Relaxed structures from a DFT study of these cases:
- a (111) superlattice of perovskite SrTiO3 and CaTiO3; 1 and 1 cation planes in turn, stress-free
- perovskite CaTiO3; stress-free

They can include metastable forms, forms that only their symmetry keeps from distorting, and reference structures, such as a clean host or a free molecule. Many lattices were held, and may come from another functional. Learned potentials proposed many of the starting structures, and made any amorphous part.

A crystal, started in the perovskite structure (CaSrTi2O6), relaxed in PBEsol with the lattice free:
{"group": "Pmn2_1", "cell": {"a": 7.683, "b": 5.46, "c": 5.446}, "sites": [["Ca", "2a", 0, 0.7138, 0.0087], ["O", "2a", 0, 0.2644, 0.9455], ["O", "2a", 0, 0.758, 0.568], ["O", "4b", 0.2133, 0.9669, 0.2103], ["O", "4b", 0.2216, 0.4802, 0.2623], ["Sr", "2a", 0, 0.2358, 0.4971], ["Ti", "4b", 0.2493, 0.2464, 0.0048]]}

A crystal, started in the perovskite structure (CaSrTi2O6), relaxed in r2SCAN+rVV10 with the lattice free:
{"group": "Pmn2_1", "cell": {"a": 7.698, "b": 5.463, "c": 5.456}, "sites": [["Ca", "2a", 0, 0.7171, 0.0072], ["O", "2a", 0, 0.2626, 0.9484], ["O", "2a", 0, 0.7572, 0.5654], ["O", "4b", 0.2148, 0.9681, 0.2119], ["O", "4b", 0.2233, 0.4809, 0.2622], ["Sr", "2a", 0, 0.2378, 0.4974], ["Ti", "4b", 0.2494, 0.2466, 0.0038]]}

A crystal, started in the perovskite structure (CaSrTi2O6), relaxed in LDA with the lattice free:
{"group": "Pmn2_1", "cell": {"a": 7.61, "b": 5.412, "c": 5.387}, "sites": [["Ca", "2a", 0, 0.7111, 0.0077], ["O", "2a", 0, 0.2649, 0.946], ["O", "2a", 0, 0.7588, 0.5721], ["O", "4b", 0.2119, 0.9645, 0.2097], ["O", "4b", 0.2213, 0.4794, 0.2652], ["Sr", "2a", 0, 0.234, 0.4958], ["Ti", "4b", 0.25, 0.2465, 0.0014]]}
